Computed properties of V6Sn2O (P-3m1)

This crystal was modelled from Ti6Sn2O (P-3m1; itself a constructed crystal) by replacing Ti by V.

The geometry is from r2SCAN (our DFT code, 500 eV cutoff) under symmetry constraints. Values from PBEsol (our DFT code) follow a separate relaxation.

Computing times, on virtual CPUs of a shared AMD EPYC server
Method | k-points | One run
r2SCAN (our DFT code) | 7×7×7 | 48 s on 1 CPU
PBEsol (our DFT code) | 7×7×7 | 27 s on 1 CPU
v2-sregTM (VASP) | 7×7×7 | not given
r2SCAN+rVV10 (VASP) | 7×7×7 | not given
HSE06 (our DFT code) | 7×7×7 | 74 s on 8 CPUs
PBEsol+DMFT (w2dynamics) | 10×8×8 | not given
One run is the wall time to compute the 9-atom cell from scratch, at fixed geometry with those k-points, plus any analysis of its bands, orbitals and charges, which differs between methods. DMFT's k-points and times are for primitive cells, which can have fewer atoms, and one run covers its bands and all the iterations of its loop.

The resistivity is only the part that phonons cause in a perfect, ordered crystal, by the Boltzmann equation with harmonic phonons and no thermal expansion. In tests, half of 74 compounds measured 1.1 to 2 times r2SCAN's value, or 1.2 to 2.1 times PBEsol's, in part from their defects. A quarter measured more, carbides often several times as much, and a few about a third less than was computed. Oxides are less sure: in IrO₂, both functionals give only about a quarter of a clean crystal's value. The mean over directions is the inverse of the mean conductivity, and is near a polycrystal's value.

Property | Method and value
Formation energy (eV/atom) | r2SCAN gives −0.559, PBEsol gives −0.555
Volume per atom (Å³) | r2SCAN gives 13.99, PBEsol gives 13.70
Resistivity from phonons at 300 K (mean over directions), in μΩ cm | r2SCAN gives 76, PBEsol gives 57
Bulk modulus (GPa) | PBEsol gives 173

It has no band gap in r2SCAN, and the states at the Fermi level are mainly V d. It has none in HSE06 either. The machine-learned potential MACE-MPA-0 disagrees on the volume per atom, giving 15.48 Å³. Dynamical mean-field theory (PBEsol+DMFT in w2dynamics; U = 5.8 eV and J = 0.64 eV on V d; a static U of 8 eV on O p) describes the paramagnet at 600 K. Such results depend on U and J, and some true Mott insulators stay metals. The paramagnet is a Fermi liquid. It has a mass enhancement of 1.4 and no large unscreened d moment.

At 0 K, r2SCAN finds no imaginary vibration in a supercell of 108 atoms, though the machine-learned potential MACE-MPA-0 finds it unstable, with imaginary vibration in a supercell of 72 atoms (down to 100i cm⁻¹).

data_V6Sn2O
_symmetry_space_group_name_H-M 'P-3m1'
_symmetry_Int_Tables_number 164
_cell_length_a 5.71
_cell_length_b 5.71
_cell_length_c 4.46
_cell_angle_alpha 90
_cell_angle_beta 90
_cell_angle_gamma 120
loop_
_atom_site_label
_atom_site_fract_x
_atom_site_fract_y
_atom_site_fract_z
O1 0 0 0
V1 0.1592 0.3184 0.2736
Sn1 0.6667 0.3333 0.2308